Relaxed structures from a DFT study of these cases:
- a 2-atom W cluster on a free monolayer of MoS2, with one top S in 16 missing
- a single W adatom on a free monolayer of MoS2, with one top S in 16 missing
- a 3-atom W cluster on a free monolayer of MoS2, with one top S in 16 missing
- a 4-atom W cluster on a free monolayer of MoS2, with one top S in 16 missing
- a 5-atom W cluster on a free monolayer of MoS2, with one top S in 16 missing
- a 6-atom W cluster on a free monolayer of MoS2, with one top S in 16 missing

They can include metastable forms and reference structures, such as a clean host or a free molecule. Learned potentials proposed many of the starting structures, and made any amorphous part.

A slab (Mo16S31W5), relaxed in r2SCAN+rVV10 with the first atom held:
52
Lattice="12.6927 0 0 -6.3464 10.9922 0 0 0 21.7" pbc="T T F"
S 1.587 0.916 2.052
S 11.125 1.034 1.922
S 3.085 9.092 1.922
S 4.754 0.927 2.012
S 7.922 0.927 1.996
S -0.003 3.698 2.032
S 3.164 3.674 2.034
S 6.338 3.671 2.012
S 9.511 3.698 2.015
S 1.56 6.405 2.032
S -0.029 9.157 2.015
S 6.354 9.161 2.028
S -1.614 6.433 2.053
S 4.764 6.418 2.052
S 7.917 6.454 2.082
S -3.214 9.161 2.082
Mo 4.667 10.135 3.351
Mo 9.519 1.844 3.541
Mo 1.581 10.079 3.541
Mo 3.194 1.832 3.583
Mo 6.345 1.837 3.573
Mo 0.003 1.854 3.569
Mo -1.598 4.594 3.593
Mo 1.579 4.589 3.595
Mo 4.775 4.569 3.583
Mo 7.912 4.569 3.574
Mo -3.178 7.336 3.642
Mo -0.013 7.338 3.593
Mo 3.16 7.322 3.569
Mo 6.294 7.372 3.631
Mo -4.82 10.106 3.632
Mo -1.583 10.107 3.574
S 4.773 0.926 5.144
S 7.946 0.913 5.1
S 11.133 0.853 5.074
S 9.508 3.647 5.127
S -0.011 3.672 5.14
S 3.181 3.664 5.138
S 6.349 3.655 5.144
S 1.578 6.425 5.14
S 0.014 9.186 5.127
S 3.246 9.176 5.073
S 1.593 0.944 5.194
S -1.578 6.412 5.168
S 4.742 6.4 5.194
S 7.915 6.393 5.168
S -3.161 9.192 5.169
W 5.794 9.486 5.635
W 6.434 7.409 6.703
W -4.779 9.964 6.7
W -4.612 8.167 8.433
W 6.113 9.287 8.37

A slab (Mo16S31W5), relaxed in r2SCAN+rVV10 with the first atom held:
52
Lattice="12.6927 0 0 -6.3464 10.9922 0 0 0 21.7" pbc="T T F"
S 1.587 0.916 2.052
S 6.371 9.046 1.927
S 11.036 0.943 2.032
S 3.078 9.082 2.026
S -0.061 3.577 2.141
S 3.152 3.564 2.138
S -1.67 6.27 2.14
S 1.525 6.274 2.1
S 4.748 6.335 2.093
S -3.12 9.004 2.062
S 4.756 0.841 2.19
S 7.888 0.824 2.221
S 9.427 3.549 2.216
S 6.316 3.559 2.205
S 7.823 6.328 2.183
S -0.014 9.055 2.163
Mo 4.808 9.995 3.399
Mo -4.751 10.014 3.475
Mo -0.041 1.72 3.642
Mo 3.208 7.262 3.575
Mo 3.146 1.749 3.711
Mo 9.482 1.682 3.744
Mo 1.559 4.442 3.685
Mo -1.644 4.462 3.726
Mo 4.686 4.518 3.686
Mo -3.248 7.224 3.69
Mo -0.061 7.185 3.663
Mo 6.21 7.4 3.659
Mo 1.607 9.943 3.711
Mo -1.639 9.986 3.705
Mo 6.305 1.738 3.789
Mo 7.851 4.506 3.763
S 1.504 0.733 5.23
S -0.037 3.52 5.238
S 1.583 6.302 5.206
S 7.75 6.418 5.236
S -0.039 9.002 5.21
S -3.335 9.069 5.195
S 11.151 0.638 5.276
S 4.698 0.807 5.292
S 9.469 3.549 5.288
S 3.152 3.637 5.288
S 6.246 3.657 5.314
S -1.655 6.305 5.252
S 7.935 0.732 5.359
W 6.279 9.742 5.517
W 3.791 8.909 5.664
W 4.242 6.538 5.89
W 1.618 9.509 6.858
S 5.658 8.074 7.075
W 2.153 7.311 7.269
S 2.062 8.84 9.055

A slab (Mo16S31W5), relaxed in PBEsol with the first atom held:
52
Lattice="12.6927 0 0 -6.3464 10.9922 0 0 0 21.7" pbc="T T F"
S 1.587 0.916 2.052
S 11.106 1.044 1.913
S 3.027 9.126 1.889
S 4.726 0.945 2.03
S 7.88 0.964 1.98
S -0.007 3.743 1.98
S 3.162 3.699 2.037
S 6.306 3.696 2.021
S 9.491 3.732 1.976
S 1.563 6.44 2.006
S 4.775 6.442 2.044
S 7.917 6.444 2.018
S -1.609 6.462 1.992
S 6.333 9.148 2.033
S -0.078 9.209 2.006
S -3.262 9.221 2.077
Mo 4.607 10.121 3.318
Mo 0.003 1.911 3.509
Mo 9.497 1.894 3.495
Mo -1.611 4.623 3.538
Mo 3.156 7.365 3.53
Mo 1.543 10.116 3.52
Mo 3.171 1.869 3.593
Mo 6.32 1.865 3.569
Mo 1.562 4.623 3.562
Mo 4.75 4.611 3.59
Mo 7.907 4.596 3.552
Mo 6.372 7.343 3.592
Mo -3.201 7.352 3.553
Mo -0.023 7.37 3.55
Mo -4.867 10.108 3.648
Mo -1.62 10.132 3.597
S 11.125 0.907 5.029
S 3.163 9.19 5.042
S 1.538 1.02 5.131
S 4.75 0.959 5.147
S 7.941 0.957 5.071
S -0.029 3.708 5.09
S 3.144 3.716 5.135
S 6.337 3.696 5.126
S 9.509 3.674 5.083
S -1.593 6.442 5.092
S 1.572 6.459 5.093
S -0.005 9.202 5.099
S 7.995 6.407 5.189
S 4.803 6.486 5.185
S -3.172 9.149 5.153
W 5.604 9.342 5.591
W -4.884 9.689 6.645
W 6.64 7.446 6.675
W 11.901 0.254 7.19
W 1.338 0.985 7.494

A slab (Mo16S31W5), relaxed in rev-vdW-DF2 with the first atom held:
52
Lattice="12.6927 0 0 -6.3464 10.9922 0 0 0 21.7" pbc="T T F"
S 1.587 0.916 2.052
S 11.113 1.029 1.916
S 3.048 9.136 1.891
S 4.729 0.944 2.025
S 7.887 0.962 1.972
S -0.003 3.737 1.976
S 3.165 3.699 2.028
S 6.312 3.695 2.01
S 9.497 3.729 1.968
S 1.568 6.442 2.001
S 4.781 6.447 2.039
S 7.919 6.446 2.017
S -1.608 6.465 1.991
S -0.072 9.21 2.004
S 6.337 9.154 2.037
S -3.258 9.222 2.079
Mo 4.622 10.114 3.359
Mo 0.007 1.908 3.53
Mo 9.501 1.892 3.509
Mo 3.161 7.369 3.543
Mo 1.552 10.119 3.537
Mo 3.176 1.871 3.606
Mo 6.325 1.865 3.581
Mo -1.608 4.624 3.551
Mo 1.567 4.624 3.575
Mo 4.756 4.611 3.598
Mo 7.911 4.593 3.562
Mo 6.377 7.349 3.614
Mo -3.201 7.354 3.572
Mo -0.018 7.372 3.566
Mo -1.614 10.133 3.614
Mo -4.865 10.109 3.674
S 11.123 0.915 5.071
S 7.944 0.959 5.106
S -0.026 3.714 5.124
S 9.514 3.673 5.116
S -1.589 6.442 5.127
S 1.578 6.458 5.128
S 0.001 9.203 5.136
S 3.161 9.186 5.09
S 1.549 1.028 5.171
S 4.756 0.963 5.18
S 3.153 3.721 5.166
S 6.341 3.694 5.156
S 8.003 6.394 5.229
S 4.801 6.48 5.217
S -3.162 9.153 5.198
W 5.623 9.326 5.656
W -4.869 9.689 6.723
W 6.666 7.432 6.755
W 11.894 0.262 7.262
W 1.338 0.998 7.575

A slab (Mo16S31W5), relaxed in PBEsol with the first atom held:
52
Lattice="12.6927 0 0 -6.3464 10.9922 0 0 0 21.7" pbc="T T F"
S 1.587 0.916 2.052
S 4.66 6.392 1.889
S 8.063 6.409 1.889
S 4.781 0.94 1.991
S 7.946 0.937 1.981
S 0.02 3.661 2.021
S 3.172 3.667 1.991
S 6.362 3.68 1.968
S 9.562 3.677 1.979
S -1.541 6.427 1.999
S 1.584 6.427 2.002
S -3.147 9.195 2.021
S 0.026 9.181 2.006
S 3.208 9.2 2.029
S 6.366 9.209 1.999
S 11.155 0.906 2.06
Mo 6.35 7.251 3.302
Mo 6.368 1.861 3.539
Mo 9.511 1.852 3.528
Mo 4.772 4.604 3.508
Mo 7.958 4.61 3.496
Mo -3.132 7.355 3.532
Mo 3.179 7.355 3.533
Mo 1.606 10.128 3.548
Mo 0.025 1.859 3.605
Mo 3.213 1.851 3.551
Mo -1.565 4.597 3.551
Mo 1.604 4.598 3.555
Mo 0.022 7.351 3.557
Mo -4.735 10.047 3.584
Mo 4.795 10.039 3.608
Mo -1.552 10.123 3.55
S 4.826 6.502 5.026
S 7.899 6.506 5.01
S 1.629 0.937 5.117
S 4.796 0.953 5.103
S 7.95 0.954 5.1
S 11.088 0.956 5.133
S 0.021 3.71 5.119
S 3.215 3.697 5.086
S 6.372 3.712 5.054
S 9.51 3.697 5.073
S -1.568 6.428 5.092
S 1.609 6.433 5.093
S -3.121 9.182 5.14
S 0.03 9.198 5.096
S 3.182 9.184 5.163
W 6.314 8.529 5.596
W 4.932 10.195 6.635
W -4.814 10.081 6.663
W 6.647 8.773 8.26
W 12.66 0.031 8.459

A slab (Mo16S31W5), relaxed in rev-vdW-DF2 with the first atom held:
52
Lattice="12.6927 0 0 -6.3464 10.9922 0 0 0 21.7" pbc="T T F"
S 1.587 0.916 2.052
S 4.67 6.4 1.895
S 8.05 6.417 1.894
S 4.777 0.941 1.987
S 7.949 0.94 1.977
S 0.019 3.661 2.019
S 3.173 3.671 1.99
S 6.36 3.689 1.966
S 9.558 3.678 1.977
S -1.548 6.431 1.998
S 1.586 6.431 2.001
S -3.151 9.196 2.022
S 0.025 9.184 2.003
S 3.21 9.201 2.031
S 6.365 9.206 2.007
S 11.152 0.907 2.062
Mo 6.348 7.26 3.343
Mo 9.507 1.854 3.547
Mo 4.771 4.608 3.53
Mo 7.956 4.613 3.515
Mo 0.026 1.857 3.622
Mo 3.212 1.855 3.568
Mo 6.367 1.864 3.551
Mo -1.567 4.598 3.567
Mo 1.603 4.599 3.572
Mo -3.137 7.357 3.553
Mo 0.02 7.354 3.573
Mo 3.179 7.356 3.555
Mo -4.739 10.05 3.61
Mo 4.797 10.039 3.636
Mo -1.552 10.125 3.567
Mo 1.605 10.132 3.564
S 4.798 0.957 5.138
S 7.943 0.958 5.137
S 3.212 3.699 5.126
S 6.371 3.71 5.092
S 9.51 3.701 5.112
S -1.568 6.429 5.13
S 1.604 6.434 5.132
S 4.815 6.496 5.078
S 7.905 6.497 5.059
S 0.029 9.198 5.133
S 1.63 0.945 5.156
S 11.087 0.963 5.175
S 0.019 3.711 5.157
S -3.115 9.185 5.178
S 3.173 9.187 5.204
W 6.315 8.545 5.657
W 4.931 10.21 6.712
W -4.802 10.081 6.755
W 6.676 8.735 8.332
W 12.649 0.006 8.57

A slab (Mo16S31W6), relaxed in r2SCAN+rVV10 with the first atom held:
53
Lattice="12.6927 0 0 -6.3464 10.9922 0 0 0 21.7" pbc="T T F"
S 1.587 0.916 2.052
S 7.937 0.868 2.043
S 9.56 3.587 2.041
S -1.543 6.341 2.047
S 8.014 6.306 1.96
S -3.081 9.073 1.96
S 0.047 9.094 2.041
S 6.349 9.112 1.996
S 4.763 0.888 2.056
S 11.133 0.852 2.071
S 0.03 3.616 2.073
S 3.192 3.607 2.099
S 6.333 3.606 2.056
S 1.604 6.34 2.073
S 4.719 6.342 2.052
S 3.202 9.099 2.071
Mo 6.43 7.243 3.46
Mo -3.167 7.278 3.543
Mo -4.684 9.976 3.46
Mo -0.004 1.795 3.633
Mo 3.189 1.772 3.643
Mo 6.356 1.78 3.618
Mo 9.516 1.766 3.604
Mo -1.563 4.517 3.616
Mo 4.779 4.527 3.643
Mo 7.957 4.496 3.569
Mo 0.026 7.269 3.616
Mo 3.163 7.28 3.633
Mo -1.542 10.028 3.568
Mo 1.602 10.043 3.603
Mo 4.808 10.002 3.605
Mo 1.605 4.523 3.652
S 1.532 0.731 5.15
S 7.912 6.346 5.143
S -1.601 6.374 5.14
S 4.853 6.482 5.149
S -3.167 9.141 5.143
S 4.781 0.843 5.168
S 7.939 0.866 5.17
S 11.102 0.855 5.173
S 0.008 3.615 5.197
S 3.197 3.604 5.207
S 6.38 3.613 5.168
S 9.526 3.608 5.155
S 1.593 6.36 5.197
S 0.012 9.114 5.155
S 3.183 9.125 5.173
W 6.888 8.801 5.708
W 5.024 9.877 6.677
W 7.481 7.005 7.415
W 5.213 7.465 7.357
W -3.953 9.185 7.415
W -5.485 10.92 7.358

A slab (Mo16S31W6), relaxed in r2SCAN+rVV10 with the first atom held:
53
Lattice="12.6927 0 0 -6.3464 10.9922 0 0 0 21.7" pbc="T T F"
S 1.587 0.916 2.052
S 11.151 1.02 1.926
S 3.092 9.086 1.908
S 4.745 0.945 1.99
S 7.938 0.923 1.98
S -0.003 3.692 2.042
S 3.153 3.667 2.038
S 6.32 3.664 1.985
S 9.542 3.684 1.998
S 1.553 6.404 2.036
S 4.755 6.407 2.031
S 7.919 6.421 2.044
S -0.002 9.145 1.995
S 6.352 9.153 2.007
S -1.601 6.428 2.053
S -3.21 9.166 2.066
Mo 4.674 10.111 3.352
Mo 6.349 1.838 3.546
Mo 9.534 1.836 3.53
Mo 7.915 4.539 3.548
Mo -1.542 10.119 3.539
Mo 1.598 10.078 3.532
Mo 3.187 1.833 3.596
Mo 0.018 1.853 3.581
Mo -1.6 4.589 3.603
Mo 1.575 4.589 3.604
Mo 4.759 4.564 3.579
Mo -3.19 7.318 3.576
Mo 3.161 7.324 3.558
Mo -0.012 7.355 3.6
Mo 6.307 7.361 3.579
Mo -4.84 10.105 3.609
S 11.136 0.847 5.074
S 4.795 0.931 5.124
S 7.953 0.917 5.082
S 6.344 3.642 5.123
S 9.507 3.631 5.12
S 3.176 3.667 5.147
S 7.882 6.298 5.147
S 1.583 6.432 5.139
S 0.03 9.202 5.117
S 3.258 9.165 5.072
S 1.592 0.921 5.199
S -0.013 3.672 5.153
S -1.621 6.436 5.204
S 4.754 6.408 5.167
S -3.062 9.27 5.165
W 5.736 9.495 5.689
W -3.535 7.518 6.604
W 6.506 7.36 6.683
W -4.778 9.925 6.722
W 6.184 9.6 8.32
W 7.854 7.993 8.685

A slab (Mo16S31W6), relaxed in r2SCAN+rVV10 with the first atom held:
53
Lattice="12.6927 0 0 -6.3464 10.9922 0 0 0 21.7" pbc="T T F"
S 1.587 0.916 2.052
S 11.129 1.035 1.939
S 7.906 0.908 2.026
S 6.319 3.647 2.044
S 0.001 3.708 2.036
S 9.498 3.68 2.026
S 3.048 9.054 1.965
S 6.34 9.124 2.035
S 4.74 0.898 2.055
S 3.158 3.658 2.065
S -1.615 6.424 2.058
S 1.554 6.397 2.069
S 4.739 6.391 2.084
S 7.922 6.42 2.077
S -3.227 9.149 2.098
S -0.077 9.146 2.053
Mo 4.633 10.128 3.341
Mo 3.18 1.823 3.613
Mo 6.333 1.816 3.604
Mo 9.519 1.842 3.563
Mo 0.01 1.875 3.574
Mo 4.753 4.545 3.619
Mo 7.905 4.544 3.595
Mo -1.606 4.586 3.6
Mo 1.571 4.579 3.626
Mo -3.184 7.323 3.64
Mo -0.033 7.325 3.624
Mo 3.138 7.296 3.623
Mo 6.317 7.31 3.618
Mo -4.82 10.092 3.614
Mo -1.628 10.086 3.632
Mo 1.529 10.051 3.571
S 7.941 0.895 5.12
S 11.144 0.891 5.098
S 9.508 3.637 5.146
S 3.159 9.158 5.143
S 1.565 0.915 5.183
S 4.753 0.916 5.18
S 3.159 3.647 5.177
S 6.341 3.63 5.168
S -0.027 3.672 5.159
S -1.598 6.396 5.179
S 1.553 6.407 5.186
S 4.757 6.367 5.248
S 7.956 6.355 5.176
S -3.239 9.162 5.244
S -0.027 9.164 5.172
W 5.757 9.429 5.511
W 6.483 7.418 6.709
W -4.988 9.948 6.766
W 4.174 8.414 7.329
W 5.046 10.821 7.472
W 6.189 9.05 8.586

A slab (Mo16S31W6), relaxed in PBEsol with the first atom held:
53
Lattice="12.6927 0 0 -6.3464 10.9922 0 0 0 21.7" pbc="T T F"
S 1.587 0.916 2.052
S 7.934 0.867 2.037
S 9.564 3.588 2.035
S -1.538 6.336 2.038
S 8.021 6.301 1.954
S -3.075 9.067 1.953
S 0.046 9.087 2.036
S 6.339 9.115 1.992
S 4.76 0.888 2.054
S 11.134 0.854 2.065
S 0.035 3.614 2.069
S 3.194 3.603 2.102
S 6.329 3.605 2.054
S 1.605 6.334 2.069
S 4.718 6.34 2.052
S 3.199 9.094 2.065
Mo 6.434 7.238 3.442
Mo -4.68 9.972 3.441
Mo -3.16 7.272 3.531
Mo -0.003 1.795 3.623
Mo 3.188 1.766 3.638
Mo 6.356 1.778 3.606
Mo 9.517 1.766 3.59
Mo -1.56 4.516 3.603
Mo 1.607 4.52 3.644
Mo 4.782 4.528 3.637
Mo 7.958 4.494 3.554
Mo 0.027 7.265 3.603
Mo 3.162 7.277 3.623
Mo -1.542 10.024 3.554
Mo 1.601 10.039 3.59
Mo 4.794 10.008 3.589
S 1.525 0.71 5.126
S 4.784 0.835 5.15
S 7.939 0.864 5.148
S 11.101 0.856 5.149
S 6.386 3.611 5.15
S 9.525 3.606 5.13
S 7.919 6.346 5.122
S -1.599 6.371 5.12
S 4.866 6.495 5.126
S -3.165 9.133 5.122
S 0.011 9.111 5.13
S 3.18 9.121 5.149
S 0.008 3.615 5.176
S 3.2 3.601 5.187
S 1.591 6.357 5.176
W 6.881 8.803 5.665
W 5.017 9.879 6.625
W 5.203 7.474 7.325
W -5.5 10.921 7.325
W 7.467 7.011 7.374
W -3.967 9.191 7.375

A slab (Mo16S31W6), relaxed in rev-vdW-DF2 with the first atom held:
53
Lattice="12.6927 0 0 -6.3464 10.9922 0 0 0 21.7" pbc="T T F"
S 1.587 0.916 2.052
S 4.76 0.895 2.05
S 7.934 0.879 2.032
S 6.333 3.619 2.05
S 9.555 3.6 2.032
S 8.012 6.318 1.961
S -1.547 6.354 2.037
S -3.084 9.084 1.961
S 0.041 9.106 2.032
S 6.345 9.125 2.003
S 11.13 0.861 2.064
S 0.035 3.623 2.064
S 3.191 3.617 2.095
S 1.608 6.348 2.064
S 4.728 6.357 2.052
S 3.202 9.111 2.064
Mo 6.433 7.257 3.482
Mo -4.687 9.982 3.483
Mo -0.004 1.803 3.637
Mo 3.188 1.778 3.649
Mo 6.355 1.79 3.621
Mo 9.514 1.778 3.606
Mo -1.562 4.527 3.614
Mo 4.782 4.54 3.649
Mo 7.955 4.506 3.577
Mo -3.166 7.287 3.558
Mo 0.027 7.279 3.615
Mo 3.165 7.291 3.638
Mo -1.543 10.039 3.577
Mo 4.799 10.017 3.615
Mo 1.599 10.054 3.605
Mo 1.606 4.533 3.658
S 1.527 0.738 5.171
S 4.781 0.855 5.188
S 7.937 0.877 5.184
S 11.098 0.876 5.186
S 0.006 3.625 5.211
S 3.198 3.613 5.223
S 6.378 3.621 5.188
S 9.53 3.618 5.168
S 7.923 6.347 5.173
S -1.592 6.379 5.155
S 1.592 6.371 5.211
S 4.853 6.497 5.171
S -3.154 9.146 5.173
S 0.014 9.121 5.168
S 3.172 9.133 5.186
W 6.879 8.816 5.732
W 5.009 9.896 6.7
W 5.186 7.475 7.406
W -5.499 10.953 7.406
W 7.464 7.013 7.452
W -3.96 9.21 7.452

A slab (Mo16S31W6), relaxed in PBEsol with the first atom held:
53
Lattice="12.6927 0 0 -6.3464 10.9922 0 0 0 21.7" pbc="T T F"
S 1.587 0.916 2.052
S 11.155 1.023 1.923
S 3.083 9.071 1.907
S 4.742 0.944 1.988
S 7.936 0.914 1.98
S -0.004 3.687 2.044
S 3.151 3.663 2.041
S 6.312 3.654 1.981
S 9.547 3.676 1.991
S 1.551 6.399 2.041
S 4.754 6.401 2.034
S 7.915 6.409 2.036
S 0.003 9.134 1.994
S 6.363 9.141 2.007
S -1.597 6.421 2.052
S -3.211 9.166 2.061
Mo 4.67 10.105 3.328
Mo 6.346 1.831 3.536
Mo 9.534 1.831 3.516
Mo 7.914 4.526 3.53
Mo -1.541 10.112 3.525
Mo 1.6 10.07 3.526
Mo 0.018 1.847 3.577
Mo 3.185 1.831 3.589
Mo -1.601 4.584 3.595
Mo 1.574 4.583 3.6
Mo 4.757 4.557 3.573
Mo -3.194 7.314 3.559
Mo -0.015 7.348 3.597
Mo 3.163 7.318 3.554
Mo 6.311 7.345 3.572
Mo -4.832 10.107 3.6
S 11.132 0.832 5.048
S 4.793 0.92 5.106
S 7.953 0.912 5.064
S 6.346 3.635 5.104
S 9.502 3.624 5.099
S -0.015 3.668 5.139
S 3.176 3.662 5.134
S 7.88 6.285 5.104
S 1.583 6.426 5.126
S 0.026 9.2 5.101
S 3.272 9.16 5.052
S -3.067 9.269 5.13
S 1.593 0.915 5.183
S -1.635 6.434 5.182
S 4.762 6.4 5.159
W 5.736 9.495 5.651
W 6.508 7.364 6.644
W -3.533 7.517 6.554
W -4.771 9.929 6.697
W 6.157 9.557 8.271
W 7.915 8.03 8.631

A slab (Mo16S31W6), relaxed in rev-vdW-DF2 with the first atom held:
53
Lattice="12.6927 0 0 -6.3464 10.9922 0 0 0 21.7" pbc="T T F"
S 1.587 0.916 2.052
S 11.151 1.018 1.921
S 3.093 9.085 1.909
S 4.744 0.949 1.987
S 7.936 0.918 1.977
S -0.002 3.692 2.042
S 3.151 3.667 2.039
S 6.317 3.662 1.98
S 9.543 3.684 1.991
S -1.6 6.426 2.047
S 1.555 6.402 2.037
S 4.758 6.408 2.034
S 7.915 6.421 2.044
S 0.004 9.143 1.99
S 6.36 9.148 2.009
S -3.208 9.173 2.058
Mo 4.678 10.111 3.361
Mo 9.533 1.835 3.533
Mo -1.542 10.118 3.541
Mo 1.601 10.077 3.545
Mo 3.186 1.835 3.607
Mo 6.348 1.837 3.555
Mo 0.015 1.851 3.591
Mo 7.913 4.535 3.552
Mo -1.6 4.589 3.611
Mo 1.575 4.588 3.618
Mo 4.759 4.562 3.59
Mo -3.186 7.323 3.58
Mo 3.163 7.324 3.57
Mo -0.013 7.352 3.609
Mo 6.307 7.356 3.601
Mo -4.835 10.108 3.627
S 11.131 0.85 5.094
S 4.794 0.925 5.144
S 7.954 0.918 5.104
S 6.346 3.64 5.145
S 9.504 3.628 5.137
S 0.026 9.202 5.138
S 3.265 9.161 5.096
S 1.592 0.928 5.225
S -0.016 3.671 5.176
S 3.178 3.667 5.172
S 7.884 6.296 5.15
S -1.623 6.436 5.22
S 1.582 6.433 5.162
S 4.753 6.401 5.2
S -3.074 9.265 5.16
W 5.751 9.504 5.701
W -3.537 7.529 6.638
W 6.501 7.368 6.713
W -4.762 9.943 6.786
W 6.141 9.578 8.342
W 7.904 8.024 8.724
